Relaxed structures from a DFT study of these cases:
- a Si vacancy with added H near the interface of SiO2 on the polar faces of 4H-SiC
- a Si vacancy near the interface of SiO2 on the polar faces of 4H-SiC

They can include metastable forms and reference structures, such as a clean host or a free molecule. Learned potentials proposed many of the starting structures, and made any amorphous part.

A periodic cell (C91H9O63Si119, charge +1), relaxed in r2SCAN:
282
Lattice="11.0972 0 0 -0.4268 11.089 0 -0.8096 0.6209 25.9901" pbc="T T T"
C 4.061 4.644 0.505
C 4.933 1.642 0.644
C 3.169 7.635 0.624
C 7.96 1.052 0.734
C 0.972 5.312 0.728
C 6.157 6.874 0.7
C 8.276 9.038 0.7
C 10.85 0.122 0.761
C 1.886 2.392 0.759
C 10.012 3.062 0.783
C 7.032 3.902 0.778
C 9.184 6.079 0.813
C 0.184 8.299 0.803
C 5.303 9.825 0.783
C 2.317 10.57 0.756
Si 3.627 2.908 1.227
Si 2.755 5.864 1.166
Si 6.595 2.187 1.342
Si 5.736 5.142 1.291
Si 7.853 7.332 1.347
Si 4.876 8.095 1.327
Si 1.896 8.828 1.338
Si 7.034 10.332 1.263
Si 1.459 0.67 1.373
Si 0.605 3.589 1.378
Si 8.737 4.329 1.385
Si -0.225 6.596 1.434
Si 9.983 9.509 1.372
Si 4.033 11.053 1.356
Si 9.634 1.375 1.488
C 2.752 5.857 3.131
C 6.594 2.166 3.234
C 3.62 2.911 3.163
C 5.726 5.127 3.2
C 7.874 7.331 3.236
C 4.878 8.085 3.219
C 1.907 8.815 3.234
C 7.035 10.323 3.191
C 4.035 11.047 3.241
C 1.469 0.677 3.26
C 9.603 1.4 3.328
C 0.62 3.621 3.262
C 8.735 4.37 3.262
C -0.221 6.584 3.292
C 10.002 9.53 3.26
Si 6.172 0.444 3.849
Si 3.185 1.191 3.848
Si 5.309 3.403 3.839
Si 2.341 4.14 3.818
Si 4.448 6.358 3.828
Si 6.591 8.583 3.832
Si 0.213 1.907 3.913
Si 8.3 2.646 3.882
Si 10.445 4.855 3.888
Si 7.436 5.607 3.853
Si 1.497 7.083 3.852
Si 9.579 7.814 3.889
Si 3.607 9.318 3.861
Si 0.622 10.034 3.878
Si 8.73 10.763 3.889
C 6.172 0.437 5.749
C 5.312 3.402 5.747
C 2.345 4.144 5.739
C 4.454 6.369 5.75
C 6.589 8.582 5.744
C 3.185 1.189 5.759
C 0.207 1.909 5.792
C 8.3 2.646 5.767
C 10.443 4.86 5.771
C 7.438 5.609 5.752
C 1.492 7.085 5.756
C 9.577 7.815 5.78
C 3.608 9.32 5.769
C 0.627 10.035 5.783
C 8.732 10.769 5.776
Si 1.483 0.678 6.399
Si 9.586 1.412 6.376
Si 6.588 2.161 6.366
Si 3.612 2.911 6.381
Si 0.643 3.642 6.379
Si 8.728 4.374 6.37
Si 5.728 5.132 6.373
Si 2.762 5.862 6.396
Si -0.22 6.587 6.375
Si 7.855 7.335 6.373
Si 4.887 8.096 6.381
Si 1.912 8.802 6.4
Si 10.013 9.539 6.396
Si 7.021 10.299 6.37
Si 4.04 11.046 6.369
C 1.484 0.675 8.295
C 9.59 1.41 8.252
C 6.583 2.155 8.253
C 3.609 2.903 8.285
C 0.649 3.642 8.262
C 8.729 4.372 8.252
C 5.716 5.142 8.267
C 2.764 5.865 8.305
C -0.22 6.59 8.256
C 7.837 7.342 8.264
C 4.894 8.12 8.323
C 1.921 8.794 8.308
C 10.014 9.54 8.286
C 7.038 10.318 8.279
C 4.035 11.057 8.288
Si 10.043 3.125 8.85
Si 6.989 3.886 8.84
Si 9.15 6.127 8.835
Si 7.889 0.963 8.895
Si 4.886 1.691 8.925
Si 1.909 2.409 8.925
Si 4.025 4.618 8.932
Si 1.051 5.359 8.921
Si 0.202 8.302 8.906
Si 8.298 9.052 8.892
Si 5.336 9.863 8.861
Si 2.334 10.525 8.908
Si -0.662 11.272 8.902
Si 6.128 6.86 8.952
Si 3.219 7.575 8.98
C 10.047 3.105 10.713
C 6.974 3.872 10.691
C 9.115 6.138 10.685
C 7.884 0.966 10.804
C 1.902 2.395 10.835
C 4.016 4.583 10.842
C 1.037 5.346 10.832
C 0.212 8.285 10.797
C 8.246 9.05 10.783
C 2.375 10.496 10.796
C -0.665 11.264 10.797
C 4.893 1.676 10.853
C 6.005 6.866 10.886
C 3.325 7.521 10.925
Si 8.72 4.363 11.113
H 5.056 8.791 11.242
Si 1.478 0.661 11.414
Si 5.735 5.078 11.418
Si -0.283 6.559 11.413
Si 7.8 7.303 11.404
Si 1.945 8.764 11.443
Si 10.01 9.535 11.4
Si 7.035 10.349 11.395
Si 9.6 1.435 11.457
Si 6.61 2.195 11.46
Si 3.582 2.893 11.519
Si 0.597 3.618 11.468
Si 2.754 5.813 11.491
Si 4.021 11.07 11.464
C 4.818 7.788 11.567
C 8.724 4.316 12.836
C 4.869 7.931 13.242
C 1.467 0.642 13.262
C 5.796 5.03 13.287
C -0.31 6.514 13.313
C 7.877 7.241 13.277
C 1.855 8.766 13.3
C 9.993 9.533 13.264
C 6.964 10.245 13.262
C 9.569 1.426 13.429
C 6.612 2.152 13.388
C 0.546 3.597 13.419
C 2.751 5.809 13.39
C 4.035 10.928 13.354
C 3.57 2.879 13.477
Si 7.613 5.408 13.81
Si 8.345 2.858 13.897
Si 10.177 4.77 13.869
Si 4.525 6.234 13.927
Si 1.396 7.04 13.917
Si 9.562 7.79 13.854
Si 6.605 8.47 13.885
Si 0.599 10.014 13.894
Si 8.7 10.747 13.904
Si 6.158 0.405 13.96
Si 3.152 1.102 13.953
Si 0.216 1.844 13.999
Si 5.335 3.376 13.99
Si 3.557 9.136 13.966
Si 2.221 4.153 14.075
C 8.701 4.386 15.163
H 1.224 7.14 15.361
O 9.457 7.928 15.477
O 6.887 8.546 15.526
O 0.645 10.18 15.537
O 8.634 10.49 15.527
O 6.036 0.403 15.569
O 2.971 0.941 15.578
O 5.498 3.6 15.615
O 4.793 6.15 15.552
O 3.399 8.86 15.589
O 0.445 1.635 15.651
O 1.967 4.437 15.687
Si 8.379 8.979 16.107
Si 1.531 0.508 16.225
H 8.677 4.425 16.248
Si 5.18 4.903 16.534
Si 6.208 0.711 17.141
H 10.416 1.765 17.126
Si 2.385 5.113 17.116
O 2.434 6.73 17.075
Si 3.101 8.215 17.079
O 7.437 1.746 17.297
O 3.871 4.558 17.413
O 4.87 1.414 17.74
O 6.271 5.279 17.656
O 8.654 8.935 17.669
O 4.548 8.137 17.777
O 6.068 10.362 17.846
O 1.223 11.497 17.822
O 9.998 1.495 17.954
O 2.12 9.119 17.998
O 1.494 4.575 18.35
Si 8.587 2.13 18.374
O 8.712 3.753 18.487
Si 5.567 9.032 18.642
O 8.936 6.46 18.674
Si 8.365 7.96 18.928
Si 1.488 10.301 18.919
Si 4.554 2.189 19.137
O 6.755 8.026 19.074
O 2.996 2.591 19.272
Si 5.886 5.013 19.255
O 5.505 3.45 19.377
Si 8.703 5.053 19.463
O 0.07 9.971 19.607
Si 1.884 3.685 19.668
H 4.828 5.892 19.739
O 8.131 1.441 19.766
O 4.836 9.532 19.975
O 7.234 5.201 20.13
O 0.534 2.967 20.203
O 9.05 8.573 20.239
O 2.5 10.642 20.156
O 4.962 1.143 20.29
O 9.81 4.844 20.613
Si 4.051 10.745 20.671
Si 10.094 9.676 20.783
O 2.435 4.631 20.892
Si 8.661 1.149 21.262
Si -0.519 3.583 21.288
O 9.255 10.975 21.266
O 9.512 2.459 21.716
O 1.055 6.691 21.751
O -0.229 9.022 22.048
O 7.349 0.906 22.202
Si 1.644 5.238 22.18
O 4.515 10.65 22.221
O 0.396 4.212 22.493
Si 0.199 7.641 22.745
Si 5.617 11.513 23.061
O 9.969 6.806 23.2
O 2.521 5.501 23.517
O 5.213 1.565 23.819
O 1.146 7.931 24.036
O 8.829 4.478 24.103
O 4.13 3.71 24.231
O 9.764 2.047 24.318
O 5.077 6.002 24.312
O 3.938 8.197 24.269
O 6.682 8.252 24.281
O 2.39 10.131 24.335
O 8.707 10.389 24.331
O 6.155 10.657 24.311
O -0.002 11.249 24.331
O 2.618 1.602 24.369
Si 9.593 5.892 24.47
Si 3.68 5.182 24.606
Si 4.079 2.211 24.744
Si 5.321 7.525 24.818
Si 2.441 8.574 24.759
Si 7.317 9.679 24.833
Si 1.498 11.334 24.9
Si 9.631 11.639 24.883
Si 8.795 3.137 25.042
O 7.442 2.155 25.326
O -0.091 5.677 25.288
O 8.558 6.785 25.357
H 0.994 3.023 25.653
H 6.251 4.514 25.673
H -0.644 8.871 25.697
H 4.461 10.456 25.68

A periodic cell (C91H9O63Si119, charge -1, net moment 2 μB), relaxed in r2SCAN:
282
Lattice="11.0972 0 0 -0.4268 11.089 0 -0.8096 0.6209 25.9901" pbc="T T T"
C 4.06 4.631 0.495
C 4.93 1.63 0.636
C 3.17 7.621 0.618
C 7.96 1.037 0.724
C 1.884 2.378 0.746
C 0.971 5.297 0.717
C 6.157 6.858 0.689
C 8.274 9.023 0.69
C 2.316 10.556 0.746
C 10.849 0.107 0.751
C 10.013 3.047 0.772
C 7.032 3.885 0.765
C 9.182 6.062 0.804
C 0.182 8.284 0.79
C 5.302 9.812 0.771
Si 3.624 2.894 1.226
Si 2.753 5.849 1.163
Si 6.595 2.17 1.339
Si 5.738 5.125 1.286
Si 7.853 7.317 1.344
Si 4.877 8.081 1.324
Si 1.894 8.814 1.334
Si 7.032 10.316 1.262
Si 1.458 0.657 1.369
Si 0.604 3.575 1.374
Si 8.737 4.312 1.381
Si -0.226 6.58 1.425
Si 9.982 9.495 1.367
Si 4.032 11.038 1.353
Si 9.632 1.361 1.485
C 3.62 2.894 3.149
C 2.751 5.838 3.114
C 1.467 0.665 3.246
C 6.595 2.146 3.223
C 0.618 3.604 3.25
C 5.729 5.106 3.184
C 7.876 7.314 3.223
C 4.878 8.067 3.205
C 1.905 8.801 3.22
C 9.999 9.517 3.244
C 7.034 10.307 3.18
C 4.034 11.031 3.229
C 9.602 1.384 3.317
C 8.736 4.351 3.251
C -0.221 6.567 3.276
Si 3.183 1.174 3.849
Si 5.309 3.38 3.835
Si 2.34 4.12 3.813
Si 7.439 5.589 3.848
Si 4.449 6.337 3.817
Si 1.496 7.068 3.844
Si 6.591 8.566 3.831
Si 6.171 0.424 3.854
Si 0.21 1.891 3.914
Si 8.298 2.628 3.885
Si 10.445 4.84 3.886
Si 9.583 7.8 3.881
Si 3.607 9.302 3.858
Si 0.618 10.023 3.871
Si 8.727 10.747 3.89
C 6.17 0.412 5.743
C 3.183 1.17 5.747
C 5.313 3.373 5.731
C 2.343 4.118 5.72
C 7.444 5.591 5.734
C 4.456 6.338 5.718
C 1.495 7.07 5.735
C 6.591 8.56 5.727
C 3.609 9.299 5.749
C 0.2 1.894 5.785
C 8.297 2.627 5.762
C 10.444 4.846 5.761
C 9.589 7.804 5.758
C 0.62 10.028 5.761
C 8.726 10.752 5.766
Si 1.482 0.666 6.402
Si 9.579 1.391 6.387
Si 6.586 2.131 6.378
Si 3.613 2.888 6.384
Si 0.641 3.625 6.38
Si 8.729 4.357 6.373
Si 5.731 5.102 6.355
Si 2.764 5.836 6.374
Si -0.213 6.576 6.372
Si 7.87 7.323 6.358
Si 4.886 8.063 6.374
Si 1.906 8.798 6.382
Si 10.011 9.529 6.398
Si 7.019 10.273 6.391
Si 4.035 11.023 6.385
C 8.734 4.356 8.246
C 5.731 5.101 8.226
C -0.207 6.582 8.244
C 7.872 7.329 8.223
C 1.48 0.67 8.288
C 9.578 1.39 8.255
C 6.582 2.12 8.258
C 3.615 2.884 8.28
C 0.645 3.627 8.254
C 2.762 5.833 8.259
C 4.892 8.058 8.275
C 1.904 8.803 8.259
C 10.011 9.535 8.279
C 7.02 10.276 8.271
C 4.03 11.021 8.27
Si 6.994 3.852 8.842
Si 9.168 6.115 8.833
Si 7.875 0.909 8.924
Si 4.881 1.646 8.946
Si 1.911 2.401 8.928
Si 10.041 3.106 8.855
Si 4.038 4.61 8.918
Si 1.06 5.346 8.915
Si 6.178 6.817 8.88
Si 3.18 7.563 8.903
Si 0.203 8.304 8.908
Si 8.294 9.043 8.909
Si 5.311 9.789 8.921
Si 2.334 10.521 8.919
Si -0.663 11.266 8.912
C 10.053 3.097 10.714
C 6.99 3.837 10.691
C 9.173 6.12 10.68
C 6.235 6.763 10.741
C 2.993 7.516 10.74
C 7.89 0.921 10.833
C 1.907 2.412 10.831
C 4.044 4.613 10.824
C 1.052 5.334 10.822
C 0.184 8.306 10.796
C 8.293 9.043 10.803
C 5.35 9.975 10.763
C 2.322 10.531 10.807
C -0.667 11.278 10.801
C 4.873 1.659 10.871
Si 8.734 4.357 11.111
H 5.497 7.468 11.144
Si 1.472 0.679 11.42
Si 5.779 5.085 11.406
Si -0.249 6.564 11.404
Si 7.887 7.299 11.411
Si 1.899 8.814 11.447
Si 10.007 9.548 11.407
Si 9.59 1.43 11.461
Si 6.607 2.156 11.455
Si 3.601 2.909 11.506
Si 0.604 3.623 11.464
Si 2.775 5.843 11.476
Si 7.022 10.269 11.476
Si 4.011 10.991 11.51
C 8.739 4.348 12.835
C 1.476 0.685 13.278
C 5.814 5.093 13.29
C -0.282 6.541 13.306
C 7.899 7.283 13.312
C 1.88 8.806 13.316
C 10.014 9.568 13.272
C 9.588 1.463 13.438
C 6.62 2.181 13.385
C 0.568 3.634 13.419
C 2.787 5.867 13.368
C 7.026 10.289 13.36
C 4.014 10.993 13.421
C 3.582 2.93 13.467
C 4.92 8.085 13.672
Si 7.633 5.451 13.811
Si 8.354 2.886 13.887
Si 10.197 4.802 13.86
Si 1.429 7.08 13.904
Si 9.598 7.823 13.861
Si 0.618 10.048 13.899
Si 8.731 10.789 13.945
Si 6.165 0.432 13.972
Si 3.166 1.156 13.973
Si 0.227 1.884 14.005
Si 5.349 3.418 13.967
Si 2.254 4.21 14.048
Si 4.561 6.346 13.953
Si 6.631 8.534 14.02
Si 3.573 9.211 14.082
C 8.721 4.411 15.158
H 1.269 7.133 15.353
O 9.594 7.971 15.496
O 0.644 10.23 15.547
O 6.054 0.459 15.595
O 2.951 1.047 15.609
O 5.513 3.564 15.611
O 4.735 6.068 15.591
O 8.779 10.552 15.584
O 0.428 1.675 15.673
O 1.999 4.476 15.674
O 7.058 8.588 15.651
O 3.196 9.032 15.718
Si 1.53 0.552 16.231
H 8.703 4.45 16.244
Si 8.547 9.037 16.151
Si 5.168 4.843 16.541
Si 6.211 0.78 17.149
H 10.389 1.742 17.081
Si 2.407 5.119 17.11
O 2.454 6.734 17.133
Si 3.042 8.256 17.133
O 7.441 1.814 17.327
O 3.867 4.505 17.453
O 6.265 5.219 17.67
O 8.822 8.991 17.725
O 4.881 1.496 17.762
O 4.526 8.207 17.774
O 1.236 11.49 17.835
O 6.067 10.445 17.887
O 10.015 1.547 17.953
O 2.05 9.056 18.145
O 1.49 4.57 18.336
Si 8.607 2.17 18.385
O 8.731 3.79 18.538
Si 5.572 9.084 18.616
O 8.951 6.503 18.712
Si 8.4 8.016 18.935
O 6.787 8.09 19.008
Si 1.465 10.321 18.96
Si 4.543 2.222 19.172
O 2.973 2.582 19.322
Si 5.87 5.037 19.266
O 5.459 3.493 19.495
Si 8.694 5.099 19.491
Si 1.868 3.7 19.66
H 4.832 5.958 19.718
O 0.044 10.056 19.675
O 8.161 1.463 19.777
O 4.852 9.542 19.983
O 7.219 5.248 20.143
O 0.507 3.007 20.21
O 2.497 10.665 20.19
O 4.968 1.149 20.298
O 9.027 8.607 20.295
O 9.789 4.895 20.66
Si 4.055 10.751 20.671
Si 10.072 9.712 20.832
O 2.421 4.655 20.884
Si 8.656 1.185 21.282
Si -0.534 3.622 21.302
O 9.239 11.005 21.339
O 9.5 2.499 21.738
O 1.048 6.712 21.753
O -0.243 9.039 22.086
O 7.336 0.948 22.21
Si 1.642 5.259 22.175
O 4.519 10.654 22.226
O 0.397 4.236 22.505
Si 0.187 7.648 22.756
Si 5.615 11.521 23.063
O 9.959 6.801 23.198
O 2.527 5.521 23.508
O 5.21 1.566 23.829
O 1.135 7.921 24.047
O 8.832 4.458 24.09
O 4.099 3.699 24.213
O 9.768 2.03 24.31
O 5.079 5.987 24.302
O 3.933 8.177 24.26
O 6.673 8.246 24.268
O 2.388 10.115 24.326
O 8.707 10.373 24.324
O 6.161 10.654 24.3
O -0.002 11.232 24.323
O 2.614 1.583 24.359
Si 9.589 5.876 24.464
Si 3.675 5.177 24.602
Si 4.067 2.204 24.745
Si 5.319 7.51 24.813
Si 2.439 8.559 24.761
Si 7.314 9.669 24.829
Si 1.497 11.316 24.896
Si 9.632 11.623 24.879
Si 8.798 3.12 25.037
O 7.445 2.139 25.314
O -0.094 5.664 25.275
O 8.543 6.76 25.344
H 0.993 3.011 25.641
H 6.255 4.494 25.661
H -0.646 8.858 25.685
H 4.461 10.444 25.668

A periodic cell (C91H9O63Si119, charge -1, net moment 2 μB), relaxed in r2SCAN:
282
Lattice="11.0972 0 0 -0.4268 11.089 0 -0.8096 0.6209 25.9901" pbc="T T T"
C 4.058 4.631 0.495
C 4.929 1.63 0.636
C 3.168 7.622 0.618
C 7.958 1.037 0.724
C 1.882 2.378 0.746
C 0.969 5.297 0.717
C 6.155 6.859 0.689
C 8.273 9.023 0.69
C 2.314 10.556 0.747
C 10.847 0.107 0.751
C 10.01 3.048 0.772
C 7.03 3.886 0.766
C 9.18 6.062 0.804
C 0.18 8.285 0.79
C 5.301 9.812 0.771
Si 3.622 2.894 1.225
Si 2.751 5.849 1.163
Si 6.593 2.171 1.339
Si 5.735 5.125 1.286
Si 7.851 7.317 1.344
Si 4.875 8.082 1.325
Si 1.892 8.814 1.335
Si 7.03 10.317 1.262
Si 1.456 0.658 1.369
Si 0.602 3.575 1.374
Si 8.734 4.313 1.381
Si -0.228 6.581 1.425
Si 9.98 9.495 1.367
Si 4.031 11.038 1.353
Si 9.63 1.361 1.485
C 3.617 2.894 3.149
C 2.748 5.839 3.114
C 1.465 0.665 3.246
C 6.592 2.146 3.223
C 0.616 3.605 3.25
C 5.726 5.107 3.184
C 7.873 7.315 3.223
C 4.876 8.068 3.205
C 1.902 8.802 3.22
C 9.997 9.517 3.245
C 7.032 10.308 3.18
C 4.032 11.032 3.23
C 9.599 1.384 3.317
C 8.733 4.351 3.251
C -0.224 6.567 3.275
Si 3.181 1.175 3.849
Si 5.307 3.381 3.835
Si 2.338 4.12 3.813
Si 7.436 5.59 3.848
Si 4.447 6.337 3.818
Si 1.494 7.068 3.844
Si 6.589 8.567 3.831
Si 6.168 0.425 3.854
Si 0.207 1.891 3.913
Si 8.296 2.628 3.885
Si 10.442 4.84 3.886
Si 9.581 7.801 3.88
Si 3.605 9.302 3.859
Si 0.615 10.023 3.872
Si 8.725 10.747 3.89
C 6.168 0.412 5.743
C 3.18 1.17 5.747
C 5.311 3.373 5.73
C 2.341 4.119 5.72
C 7.441 5.592 5.735
C 4.452 6.339 5.718
C 1.491 7.069 5.735
C 6.588 8.561 5.726
C 0.198 1.894 5.785
C 8.295 2.628 5.763
C 10.441 4.846 5.761
C 9.586 7.805 5.757
C 3.606 9.299 5.75
C 0.618 10.028 5.761
C 8.724 10.752 5.767
Si 1.48 0.666 6.401
Si 9.577 1.392 6.387
Si 6.583 2.132 6.379
Si 3.611 2.888 6.384
Si 0.638 3.625 6.379
Si 8.725 4.359 6.374
Si 5.727 5.103 6.354
Si 2.76 5.837 6.375
Si -0.217 6.576 6.371
Si 7.867 7.326 6.357
Si 4.884 8.063 6.375
Si 1.903 8.797 6.383
Si 10.009 9.53 6.398
Si 7.016 10.274 6.391
Si 4.033 11.023 6.386
C 8.728 4.358 8.248
C 5.723 5.102 8.225
C -0.213 6.581 8.242
C 7.869 7.335 8.221
C 1.478 0.669 8.287
C 9.575 1.391 8.255
C 6.58 2.121 8.259
C 3.612 2.884 8.28
C 0.642 3.626 8.254
C 2.755 5.835 8.261
C 4.884 8.059 8.276
C 1.9 8.799 8.261
C 10.009 9.536 8.279
C 7.019 10.277 8.272
C 4.029 11.02 8.271
Si 6.988 3.856 8.845
Si 9.16 6.118 8.836
Si 7.873 0.91 8.925
Si 4.88 1.646 8.946
Si 1.91 2.401 8.927
Si 10.037 3.107 8.856
Si 4.034 4.61 8.918
Si 1.053 5.345 8.912
Si 6.174 6.821 8.881
Si 3.175 7.561 8.906
Si 0.197 8.302 8.905
Si 8.292 9.044 8.91
Si 5.311 9.788 8.923
Si 2.333 10.519 8.918
Si -0.664 11.267 8.912
C 10.052 3.099 10.714
C 6.986 3.833 10.694
C 9.175 6.124 10.683
C 6.317 6.687 10.711
C 7.892 0.921 10.834
C 1.907 2.412 10.83
C 4.037 4.613 10.823
C 1.052 5.338 10.819
C 3.106 7.546 10.772
C 0.188 8.302 10.793
C 8.298 9.047 10.805
C 5.356 9.973 10.765
C 2.324 10.524 10.806
C -0.665 11.278 10.801
C 4.872 1.658 10.871
Si 8.73 4.361 11.111
H 4.09 7.837 11.16
Si 1.475 0.677 11.418
Si 5.766 5.087 11.419
Si -0.249 6.564 11.406
Si 7.884 7.314 11.427
Si 1.893 8.801 11.431
Si 10.013 9.546 11.405
Si 9.593 1.431 11.46
Si 6.608 2.151 11.458
Si 3.6 2.908 11.506
Si 0.604 3.626 11.461
Si 2.764 5.846 11.462
Si 7.025 10.267 11.477
Si 4.014 10.991 11.508
C 8.742 4.347 12.836
C 1.482 0.684 13.276
C 5.82 5.087 13.297
C -0.275 6.54 13.307
C 7.909 7.281 13.322
C 1.89 8.802 13.306
C 10.023 9.566 13.272
C 9.594 1.462 13.436
C 6.625 2.178 13.387
C 0.573 3.634 13.416
C 2.794 5.869 13.36
C 7.034 10.287 13.363
C 4.02 10.991 13.42
C 3.586 2.929 13.466
C 4.939 8.08 13.673
Si 7.639 5.449 13.814
Si 8.36 2.884 13.887
Si 10.202 4.8 13.859
Si 1.437 7.078 13.903
Si 9.608 7.821 13.866
Si 0.628 10.046 13.895
Si 8.739 10.788 13.945
Si 6.172 0.429 13.974
Si 3.171 1.155 13.973
Si 0.233 1.883 14.002
Si 5.353 3.413 13.971
Si 2.259 4.211 14.044
Si 4.57 6.341 13.952
Si 6.644 8.531 14.026
Si 3.582 9.209 14.076
C 8.728 4.407 15.159
H 1.278 7.134 15.352
O 9.607 7.973 15.501
O 0.656 10.227 15.543
O 6.055 0.455 15.596
O 2.957 1.046 15.608
O 5.515 3.561 15.615
O 4.734 6.066 15.592
O 8.791 10.553 15.584
O 0.433 1.672 15.67
O 2.004 4.478 15.67
O 7.069 8.59 15.658
O 3.209 9.021 15.71
Si 1.535 0.55 16.228
H 8.711 4.446 16.245
Si 8.559 9.039 16.154
Si 5.169 4.841 16.543
H 10.394 1.741 17.08
Si 2.409 5.118 17.11
O 2.457 6.733 17.134
Si 3.049 8.253 17.129
Si 6.214 0.779 17.151
O 7.444 1.814 17.326
O 3.868 4.503 17.454
O 6.266 5.219 17.671
O 8.832 8.994 17.73
O 4.885 1.496 17.763
O 4.532 8.207 17.773
O 1.237 11.489 17.833
O 6.072 10.446 17.889
O 10.018 1.547 17.953
O 2.056 9.059 18.137
O 1.491 4.567 18.333
Si 8.61 2.169 18.384
O 8.734 3.789 18.537
Si 5.577 9.083 18.616
O 8.955 6.502 18.711
Si 8.405 8.016 18.936
O 6.792 8.09 19.007
Si 1.469 10.319 18.957
Si 4.545 2.222 19.174
O 2.975 2.581 19.324
Si 5.872 5.037 19.267
O 5.46 3.493 19.498
Si 8.697 5.098 19.491
Si 1.869 3.699 19.66
H 4.834 5.959 19.719
O 0.048 10.051 19.674
O 8.164 1.463 19.777
O 4.856 9.54 19.982
O 7.222 5.248 20.142
O 0.508 3.006 20.21
O 2.501 10.662 20.187
O 4.97 1.148 20.3
O 9.03 8.605 20.298
O 9.79 4.894 20.661
Si 4.058 10.749 20.671
Si 10.076 9.711 20.832
O 2.42 4.657 20.882
Si 8.658 1.184 21.282
Si -0.533 3.621 21.302
O 9.242 11.005 21.337
O 9.501 2.498 21.739
O 1.047 6.712 21.753
O -0.241 9.04 22.088
O 7.337 0.945 22.21
Si 1.643 5.259 22.175
O 4.52 10.652 22.226
O 0.398 4.235 22.506
Si 0.186 7.647 22.757
Si 5.615 11.521 23.062
O 9.958 6.802 23.198
O 2.527 5.52 23.507
O 5.209 1.566 23.827
O 1.135 7.919 24.049
O 8.83 4.459 24.09
O 4.1 3.7 24.214
O 9.765 2.031 24.311
O 5.078 5.987 24.302
O 3.931 8.177 24.261
O 6.672 8.247 24.268
O 2.386 10.114 24.326
O 8.706 10.373 24.324
O 6.16 10.655 24.301
O -0.004 11.233 24.323
O 2.613 1.583 24.358
Si 9.587 5.876 24.464
Si 3.675 5.177 24.602
Si 4.067 2.204 24.745
Si 5.318 7.511 24.813
Si 2.438 8.559 24.762
Si 7.312 9.67 24.829
Si 1.495 11.316 24.896
Si 9.63 11.623 24.879
Si 8.796 3.121 25.037
O 7.443 2.14 25.314
O -0.096 5.663 25.275
O 8.542 6.76 25.344
H 0.99 3.012 25.641
H 6.252 4.495 25.661
H -0.648 8.859 25.685
H 4.459 10.444 25.669
